Relaxed structures from a DFT study of NiAl (Pm-3m); in tension along [211]

They can include metastable forms, forms that only their symmetry keeps from distorting, and reference structures, such as a clean host or a free molecule. Many lattices were held, and may come from another functional.

The crystal (NiAl), relaxed in r2SCAN with its tensile strain held at 1% and its other strains free:
{"group": "C2/m", "cell": {"a": 4.038, "b": 4.027, "c": 2.89, "beta": 90.43}, "sites": [["Al", "2d", 0, 0.5, 0.5], ["Ni", "2a", 0, 0, 0]]}

The crystal (NiAl), relaxed in r2SCAN with its tensile strain held at 2.5% and its other strains free:
{"group": "C2/m", "cell": {"a": 4.025, "b": 3.997, "c": 2.939, "beta": 90.99}, "sites": [["Al", "2d", 0, 0.5, 0.5], ["Ni", "2a", 0, 0, 0]]}

The crystal (NiAl), relaxed in r2SCAN with its tensile strain held at 5% and its other strains free:
{"group": "C2/m", "cell": {"a": 3.999, "b": 3.947, "c": 3.026, "beta": 91.8}, "sites": [["Al", "2d", 0, 0.5, 0.5], ["Ni", "2a", 0, 0, 0]]}

The crystal (NiAl), relaxed in r2SCAN with its tensile strain held at 7.5% and its other strains free:
{"group": "C2/m", "cell": {"a": 3.968, "b": 3.893, "c": 3.118, "beta": 92.44}, "sites": [["Al", "2d", 0, 0.5, 0.5], ["Ni", "2a", 0, 0, 0]]}

The crystal (NiAl), relaxed in r2SCAN with its tensile strain held at 10% and its other strains free:
{"group": "C2/m", "cell": {"a": 3.934, "b": 3.839, "c": 3.213, "beta": 92.98}, "sites": [["Al", "2d", 0, 0.5, 0.5], ["Ni", "2a", 0, 0, 0]]}

The crystal (NiAl), relaxed in r2SCAN with its tensile strain held at 12.5% and its other strains free:
{"group": "C2/m", "cell": {"a": 3.899, "b": 3.783, "c": 3.31, "beta": 93.44}, "sites": [["Al", "2d", 0, 0.5, 0.5], ["Ni", "2a", 0, 0, 0]]}

The crystal (NiAl), relaxed in r2SCAN with its tensile strain held at 15% and its other strains free:
{"group": "C2/m", "cell": {"a": 3.885, "b": 3.731, "c": 3.393, "beta": 94.1}, "sites": [["Al", "2d", 0, 0.5, 0.5], ["Ni", "2a", 0, 0, 0]]}

The crystal (NiAl), relaxed in r2SCAN with its tensile strain held at 17.5% and its other strains free:
{"group": "C2/m", "cell": {"a": 3.884, "b": 3.676, "c": 3.47, "beta": 94.81}, "sites": [["Al", "2d", 0, 0.5, 0.5], ["Ni", "2a", 0, 0, 0]]}

The crystal (NiAl), relaxed in r2SCAN with its tensile strain held at 20% and its other strains free:
{"group": "C2/m", "cell": {"a": 3.88, "b": 3.614, "c": 3.55, "beta": 95.43}, "sites": [["Al", "2d", 0, 0.5, 0.5], ["Ni", "2a", 0, 0, 0]]}

The crystal (NiAl), relaxed in r2SCAN with its tensile strain held at 25% and its other strains free:
{"group": "C2/m", "cell": {"a": 3.973, "b": 3.448, "c": 3.661, "beta": 97.24}, "sites": [["Al", "2d", 0, 0.5, 0.5], ["Ni", "2a", 0, 0, 0]]}

The crystal (NiAl), relaxed in r2SCAN with its tensile strain held at 23.75% and its other strains free:
{"group": "C2/m", "cell": {"a": 3.94, "b": 3.497, "c": 3.636, "beta": 96.79}, "sites": [["Al", "2d", 0, 0.5, 0.5], ["Ni", "2a", 0, 0, 0]]}

The crystal (NiAl), relaxed in r2SCAN with its tensile strain held at 21.27% and its other strains free:
{"group": "C2/m", "cell": {"a": 3.896, "b": 3.577, "c": 3.581, "beta": 95.87}, "sites": [["Al", "2d", 0, 0.5, 0.5], ["Ni", "2a", 0, 0, 0]]}

The crystal (NiAl), relaxed in r2SCAN with its tensile strain held at 21.94% and its other strains free:
{"group": "C2/m", "cell": {"a": 3.905, "b": 3.559, "c": 3.597, "beta": 96.13}, "sites": [["Al", "2d", 0, 0.5, 0.5], ["Ni", "2a", 0, 0, 0]]}

The crystal (NiAl), relaxed in r2SCAN with its tensile strain held at 18.75% and its other strains free:
{"group": "C2/m", "cell": {"a": 3.875, "b": 3.645, "c": 3.515, "beta": 95.05}, "sites": [["Al", "2d", 0, 0.5, 0.5], ["Ni", "2a", 0, 0, 0]]}

The crystal (NiAl), relaxed in r2SCAN with its tensile strain held at 18.12% and its other strains free:
{"group": "C2/m", "cell": {"a": 3.878, "b": 3.66, "c": 3.493, "beta": 94.91}, "sites": [["Al", "2d", 0, 0.5, 0.5], ["Ni", "2a", 0, 0, 0]]}

The crystal (NiAl), relaxed in r2SCAN with its tensile strain held at 22.5% and its other strains free:
{"group": "C2/m", "cell": {"a": 3.914, "b": 3.542, "c": 3.61, "beta": 96.32}, "sites": [["Al", "2d", 0, 0.5, 0.5], ["Ni", "2a", 0, 0, 0]]}

The crystal (NiAl), relaxed in PBEsol with its tensile strain held at 1% and its other strains free:
{"group": "C2/m", "cell": {"a": 4.043, "b": 4.032, "c": 2.894, "beta": 90.44}, "sites": [["Al", "2d", 0, 0.5, 0.5], ["Ni", "2a", 0, 0, 0]]}

The crystal (NiAl), relaxed in PBEsol with its tensile strain held at 2.5% and its other strains free:
{"group": "C2/m", "cell": {"a": 4.03, "b": 4.002, "c": 2.942, "beta": 91.03}, "sites": [["Al", "2d", 0, 0.5, 0.5], ["Ni", "2a", 0, 0, 0]]}

The crystal (NiAl), relaxed in PBEsol with its tensile strain held at 5% and its other strains free:
{"group": "C2/m", "cell": {"a": 4.002, "b": 3.949, "c": 3.03, "beta": 91.81}, "sites": [["Al", "2d", 0, 0.5, 0.5], ["Ni", "2a", 0, 0, 0]]}

The crystal (NiAl), relaxed in PBEsol with its tensile strain held at 7.5% and its other strains free:
{"group": "C2/m", "cell": {"a": 3.969, "b": 3.895, "c": 3.123, "beta": 92.45}, "sites": [["Al", "2d", 0, 0.5, 0.5], ["Ni", "2a", 0, 0, 0]]}

The crystal (NiAl), relaxed in PBEsol with its tensile strain held at 10% and its other strains free:
{"group": "C2/m", "cell": {"a": 3.939, "b": 3.841, "c": 3.215, "beta": 93.06}, "sites": [["Al", "2d", 0, 0.5, 0.5], ["Ni", "2a", 0, 0, 0]]}

The crystal (NiAl), relaxed in PBEsol with its tensile strain held at 12.5% and its other strains free:
{"group": "C2/m", "cell": {"a": 3.911, "b": 3.788, "c": 3.307, "beta": 93.62}, "sites": [["Al", "2d", 0, 0.5, 0.5], ["Ni", "2a", 0, 0, 0]]}

The crystal (NiAl), relaxed in PBEsol with its tensile strain held at 15% and its other strains free:
{"group": "C2/m", "cell": {"a": 3.9, "b": 3.734, "c": 3.388, "beta": 94.31}, "sites": [["Al", "2d", 0, 0.5, 0.5], ["Ni", "2a", 0, 0, 0]]}

The crystal (NiAl), relaxed in PBEsol with its tensile strain held at 17.5% and its other strains free:
{"group": "C2/m", "cell": {"a": 3.902, "b": 3.679, "c": 3.462, "beta": 95.09}, "sites": [["Al", "2d", 0, 0.5, 0.5], ["Ni", "2a", 0, 0, 0]]}

The crystal (NiAl), relaxed in PBEsol with its tensile strain held at 22.5% and its other strains free:
{"group": "C2/m", "cell": {"a": 3.935, "b": 3.547, "c": 3.598, "beta": 96.7}, "sites": [["Al", "2d", 0, 0.5, 0.5], ["Ni", "2a", 0, 0, 0]]}

The crystal (NiAl), relaxed in PBEsol with its tensile strain held at 20% and its other strains free:
{"group": "C2/m", "cell": {"a": 3.907, "b": 3.618, "c": 3.536, "beta": 95.83}, "sites": [["Al", "2d", 0, 0.5, 0.5], ["Ni", "2a", 0, 0, 0]]}

The crystal (NiAl), relaxed in RPBE with its tensile strain held at 1% and its other strains free:
{"group": "C2/m", "cell": {"a": 4.116, "b": 4.104, "c": 2.946, "beta": 90.44}, "sites": [["Al", "2d", 0, 0.5, 0.5], ["Ni", "2a", 0, 0, 0]]}

The crystal (NiAl), relaxed in RPBE with its tensile strain held at 2.5% and its other strains free:
{"group": "C2/m", "cell": {"a": 4.102, "b": 4.074, "c": 2.996, "beta": 91.0}, "sites": [["Al", "2d", 0, 0.5, 0.5], ["Ni", "2a", 0, 0, 0]]}

The crystal (NiAl), relaxed in RPBE with its tensile strain held at 5% and its other strains free:
{"group": "C2/m", "cell": {"a": 4.072, "b": 4.021, "c": 3.087, "beta": 91.77}, "sites": [["Al", "2d", 0, 0.5, 0.5], ["Ni", "2a", 0, 0, 0]]}

The crystal (NiAl), relaxed in RPBE with its tensile strain held at 7.5% and its other strains free:
{"group": "C2/m", "cell": {"a": 4.038, "b": 3.966, "c": 3.181, "beta": 92.41}, "sites": [["Al", "2d", 0, 0.5, 0.5], ["Ni", "2a", 0, 0, 0]]}

The crystal (NiAl), relaxed in RPBE with its tensile strain held at 10% and its other strains free:
{"group": "C2/m", "cell": {"a": 4.006, "b": 3.911, "c": 3.276, "beta": 93.0}, "sites": [["Al", "2d", 0, 0.5, 0.5], ["Ni", "2a", 0, 0, 0]]}

The crystal (NiAl), relaxed in RPBE with its tensile strain held at 12.5% and its other strains free:
{"group": "C2/m", "cell": {"a": 3.976, "b": 3.857, "c": 3.371, "beta": 93.53}, "sites": [["Al", "2d", 0, 0.5, 0.5], ["Ni", "2a", 0, 0, 0]]}

The crystal (NiAl), relaxed in RPBE with its tensile strain held at 15% and its other strains free:
{"group": "C2/m", "cell": {"a": 3.966, "b": 3.805, "c": 3.452, "beta": 94.27}, "sites": [["Al", "2d", 0, 0.5, 0.5], ["Ni", "2a", 0, 0, 0]]}

The crystal (NiAl), relaxed in RPBE with its tensile strain held at 17.5% and its other strains free:
{"group": "C2/m", "cell": {"a": 3.967, "b": 3.75, "c": 3.527, "beta": 95.05}, "sites": [["Al", "2d", 0, 0.5, 0.5], ["Ni", "2a", 0, 0, 0]]}

The crystal (NiAl), relaxed in RPBE with its tensile strain held at 22.5% and its other strains free:
{"group": "C2/m", "cell": {"a": 4.002, "b": 3.622, "c": 3.663, "beta": 96.72}, "sites": [["Al", "2d", 0, 0.5, 0.5], ["Ni", "2a", 0, 0, 0]]}

The crystal (NiAl), relaxed in RPBE with its tensile strain held at 20% and its other strains free:
{"group": "C2/m", "cell": {"a": 3.975, "b": 3.693, "c": 3.599, "beta": 95.85}, "sites": [["Al", "2d", 0, 0.5, 0.5], ["Ni", "2a", 0, 0, 0]]}
